Relaxed structures: MnS2O6F2

Sheets with different numbers of (0001) layers were taken from layered MnS2O6F2, stacked as in the bulk. Indices refer to the conventional cell of the ordered crystal (P-3). Each sheet stands free in vacuum, and its atoms and in-plane lattice relaxed.

MnS2O6F2 (P-3), spin-polarized, relaxed in rVV10 (our DFT code):
{"group": "P-3", "cell": {"a": 5.158, "c": 6.708}, "sites": [["F", "2d", "1/3", "2/3", 0.4777], ["Mn", "1a", 0, 0, 0], ["O", "6g", 0.0778, 0.3729, 0.1882], ["S", "2d", "1/3", "2/3", 0.2393]]}

MnS2O6F2 (P-3), spin-polarized, relaxed in LDA+U (SIESTA):
{"group": "P-3", "cell": {"a": 4.944, "c": 6.526}, "sites": [["F", "2d", "1/3", "2/3", 0.4851], ["Mn", "1a", 0, 0, 0], ["O", "6g", 0.0543, 0.3712, 0.1896], ["S", "2d", "1/3", "2/3", 0.242]]}

A sheet of MnS2O6F2 (P-3), 1 layer, spin-polarized, relaxed in r2SCAN+D3(BJ) (our DFT code):
11
Lattice="5.0942 0 0 -2.5471 4.4117 0 0 0 19.4089" pbc="T T F"
F 2.547 1.471 6.544
S 2.547 1.471 8.101
O 1.713 0.34 8.444
O 3.944 1.313 8.444
O 1.985 2.759 8.444
Mn 0 0 9.704
O 0.562 1.653 10.965
O -1.397 3.098 10.965
O 0.835 4.072 10.965
S 0 2.941 11.308
F 0 2.941 12.865

A sheet of MnS2O6F2 (P-3), 1 layer, spin-polarized, relaxed in rVV10 (our DFT code):
11
Lattice="5.119 0 0 -2.5595 4.4332 0 0 0 19.4089" pbc="T T F"
F 2.559 1.478 6.488
S 2.559 1.478 8.084
O 1.724 0.322 8.43
O 3.979 1.332 8.43
O 1.976 2.78 8.43
Mn 0 0 9.704
O 0.583 1.653 10.979
O -1.419 3.101 10.979
O 0.836 4.112 10.979
S 0 2.955 11.325
F 0 2.955 12.921

A sheet of MnS2O6F2 (P-3), 1 layer, spin-polarized, relaxed in r2SCAN+rVV10 (our DFT code):
11
Lattice="5.0709 0 0 -2.5355 4.3916 0 0 0 19.4089" pbc="T T F"
F 2.535 1.464 6.546
S 2.535 1.464 8.103
O 1.713 0.323 8.446
O 3.934 1.322 8.446
O 1.959 2.746 8.446
Mn 0 0 9.704
O 0.576 1.645 10.962
O -1.399 3.07 10.962
O 0.822 4.068 10.962
S 0 2.928 11.306
F 0 2.928 12.862

A sheet of MnS2O6F2 (P-3), 1 layer, spin-polarized, relaxed in LDA+U (SIESTA):
11
Lattice="4.9058 0 0 -2.4529 4.2485 0 0 0 19.4089" pbc="T T F"
F 2.453 1.416 6.531
S 2.453 1.416 8.114
O 1.699 0.21 8.457
O 3.874 1.366 8.457
O 1.785 2.672 8.457
Mn 0 0 9.704
O 0.667 1.576 10.952
O -1.422 2.882 10.952
O 0.754 4.038 10.952
S 0 2.832 11.295
F 0 2.832 12.878

A sheet of MnS2O6F2 (P-3), 2 layers, spin-polarized, relaxed in r2SCAN+D3(BJ) (our DFT code):
22
Lattice="5.1045 0 0 -2.5523 4.4206 0 0 0 26.1161" pbc="T T F"
F 2.552 1.474 6.52
S 2.552 1.474 8.077
O 1.715 0.344 8.42
O 3.949 1.313 8.42
O 1.993 2.763 8.42
Mn 0 0 9.677
O 0.552 1.654 10.936
O -1.395 3.116 10.936
O 0.844 4.071 10.936
S 0 2.947 11.278
F 0 2.947 12.836
F 2.552 1.474 13.28
S 2.552 1.474 14.839
O 1.709 0.349 15.18
O 3.948 1.305 15.18
O 2.001 2.766 15.18
Mn 0 0 16.439
O 0.559 1.657 17.696
O -1.396 3.108 17.696
O 0.837 4.076 17.696
S 0 2.947 18.039
F 0 2.947 19.596

A sheet of MnS2O6F2 (P-3), 2 layers, spin-polarized, relaxed in rVV10 (our DFT code):
22
Lattice="5.1327 0 0 -2.5663 4.445 0 0 0 26.1161" pbc="T T F"
F 2.566 1.482 6.454
S 2.566 1.482 8.051
O 1.728 0.327 8.396
O 3.985 1.332 8.396
O 1.986 2.785 8.396
Mn 0 0 9.665
O 0.569 1.655 10.938
O -1.418 3.125 10.938
O 0.849 4.11 10.938
S 0 2.963 11.282
F 0 2.963 12.881
F 2.566 1.482 13.235
S 2.566 1.482 14.834
O 1.718 0.335 15.178
O 3.984 1.32 15.178
O 1.997 2.79 15.178
Mn 0 0 16.451
O 0.58 1.66 17.72
O -1.419 3.113 17.72
O 0.839 4.118 17.72
S 0 2.963 18.066
F 0 2.963 19.662

A sheet of MnS2O6F2 (P-3), 2 layers, spin-polarized, relaxed in r2SCAN+rVV10 (our DFT code):
22
Lattice="5.0771 0 0 -2.5386 4.3969 0 0 0 26.1161" pbc="T T F"
F 2.539 1.466 6.535
S 2.539 1.466 8.091
O 1.715 0.326 8.435
O 3.937 1.322 8.435
O 1.963 2.749 8.435
Mn 0 0 9.69
O 0.567 1.645 10.949
O -1.398 3.083 10.949
O 0.831 4.066 10.949
S 0 2.931 11.291
F 0 2.931 12.85
F 2.539 1.466 13.266
S 2.539 1.466 14.825
O 1.708 0.331 15.167
O 3.936 1.313 15.167
O 1.971 2.752 15.167
Mn 0 0 16.426
O 0.575 1.648 17.681
O -1.399 3.074 17.681
O 0.823 4.071 17.681
S 0 2.931 18.025
F 0 2.931 19.581

A sheet of MnS2O6F2 (P-3), 2 layers, spin-polarized, relaxed in LDA+U (SIESTA):
22
Lattice="4.9244 0 0 -2.4622 4.2647 0 0 0 26.1161" pbc="T T F"
F 2.462 1.422 6.615
S 2.462 1.422 8.198
O 1.702 0.219 8.54
O 3.883 1.364 8.54
O 1.801 2.681 8.54
Mn 0 0 9.782
O 0.656 1.582 11.025
O -1.42 2.905 11.025
O 0.764 4.042 11.025
S 0 2.843 11.368
F 0 2.843 12.954
F 2.462 1.422 13.162
S 2.462 1.422 14.748
O 1.698 0.223 15.091
O 3.882 1.359 15.091
O 1.806 2.683 15.091
Mn 0 0 16.334
O 0.661 1.584 17.576
O -1.421 2.9 17.576
O 0.76 4.045 17.576
S 0 2.843 17.918
F 0 2.843 19.501

A sheet of MnS2O6F2 (P-3), 3 layers, spin-polarized, relaxed in r2SCAN+D3(BJ) (our DFT code):
33
Lattice="5.1106 0 0 -2.5553 4.4259 0 0 0 32.8233" pbc="T T F"
F 2.555 1.475 6.516
S 2.555 1.475 8.073
O 1.716 0.348 8.416
O 3.951 1.312 8.416
O 1.999 2.766 8.416
Mn 0 0 9.671
O 0.548 1.657 10.928
O -1.395 3.123 10.928
O 0.847 4.072 10.928
S 0 2.951 11.27
F 0 2.951 12.828
F 2.555 1.475 13.256
S 2.555 1.475 14.814
O 1.71 0.352 15.156
O 3.95 1.305 15.156
O 2.005 2.769 15.156
Mn 0 0 16.412
O 0.55 1.657 17.667
O -1.395 3.121 17.667
O 0.845 4.073 17.667
S 0 2.951 18.009
F 0 2.951 19.568
F 2.555 1.475 19.995
S 2.555 1.475 21.554
O 1.709 0.353 21.895
O 3.95 1.303 21.895
O 2.007 2.769 21.895
Mn 0 0 23.153
O 0.557 1.66 24.407
O -1.396 3.114 24.407
O 0.839 4.078 24.407
S 0 2.951 24.75
F 0 2.951 26.307

A sheet of MnS2O6F2 (P-3), 3 layers, spin-polarized, relaxed in rVV10 (our DFT code):
33
Lattice="5.1419 0 0 -2.5709 4.453 0 0 0 32.8233" pbc="T T F"
F 2.571 1.484 6.454
S 2.571 1.484 8.05
O 1.729 0.332 8.396
O 3.99 1.331 8.396
O 1.994 2.789 8.396
Mn 0 0 9.661
O 0.564 1.658 10.932
O -1.417 3.135 10.932
O 0.853 4.113 10.932
S 0 2.969 11.275
F 0 2.969 12.874
F 2.571 1.484 13.202
S 2.571 1.484 14.801
O 1.721 0.338 15.144
O 3.988 1.321 15.144
O 2.003 2.793 15.144
Mn 0 0 16.412
O 0.568 1.66 17.679
O -1.417 3.132 17.679
O 0.85 4.115 17.679
S 0 2.969 18.023
F 0 2.969 19.622
F 2.571 1.484 19.949
S 2.571 1.484 21.548
O 1.718 0.34 21.891
O 3.988 1.318 21.891
O 2.007 2.795 21.891
Mn 0 0 23.162
O 0.577 1.664 24.427
O -1.419 3.122 24.427
O 0.842 4.121 24.427
S 0 2.969 24.773
F 0 2.969 26.369

A sheet of MnS2O6F2 (P-3), 3 layers, spin-polarized, relaxed in r2SCAN+rVV10 (our DFT code):
33
Lattice="5.0801 0 0 -2.5401 4.3995 0 0 0 32.8233" pbc="T T F"
F 2.54 1.467 6.528
S 2.54 1.467 8.085
O 1.715 0.328 8.428
O 3.939 1.322 8.428
O 1.966 2.75 8.428
Mn 0 0 9.683
O 0.565 1.646 10.941
O -1.398 3.087 10.941
O 0.832 4.066 10.941
S 0 2.933 11.283
F 0 2.933 12.842
F 2.54 1.467 13.254
S 2.54 1.467 14.813
O 1.709 0.332 15.155
O 3.938 1.314 15.155
O 1.973 2.753 15.155
Mn 0 0 16.412
O 0.567 1.646 17.668
O -1.398 3.085 17.668
O 0.831 4.067 17.668
S 0 2.933 18.011
F 0 2.933 19.57
F 2.54 1.467 19.982
S 2.54 1.467 21.54
O 1.708 0.333 21.883
O 3.938 1.312 21.883
O 1.975 2.754 21.883
Mn 0 0 23.141
O 0.574 1.649 24.395
O -1.399 3.078 24.395
O 0.825 4.072 24.395
S 0 2.933 24.738
F 0 2.933 26.295

A sheet of MnS2O6F2 (P-3), 3 layers, spin-polarized, relaxed in LDA+U (SIESTA):
33
Lattice="4.9335 0 0 -2.4667 4.2725 0 0 0 32.8233" pbc="T T F"
F 2.467 1.424 6.714
S 2.467 1.424 8.297
O 1.704 0.224 8.639
O 3.888 1.364 8.639
O 1.809 2.685 8.639
Mn 0 0 9.879
O 0.653 1.586 11.117
O -1.42 2.914 11.117
O 0.767 4.046 11.117
S 0 2.848 11.459
F 0 2.848 13.046
F 2.467 1.424 13.242
S 2.467 1.424 14.829
O 1.699 0.228 15.171
O 3.887 1.357 15.171
O 1.815 2.687 15.171
Mn 0 0 16.412
O 0.652 1.585 17.652
O -1.42 2.915 17.652
O 0.768 4.045 17.652
S 0 2.848 17.995
F 0 2.848 19.581
F 2.467 1.424 19.778
S 2.467 1.424 21.364
O 1.7 0.227 21.706
O 3.887 1.359 21.706
O 1.813 2.687 21.706
Mn 0 0 22.945
O 0.658 1.587 24.185
O -1.421 2.909 24.185
O 0.763 4.049 24.185
S 0 2.848 24.526
F 0 2.848 26.109
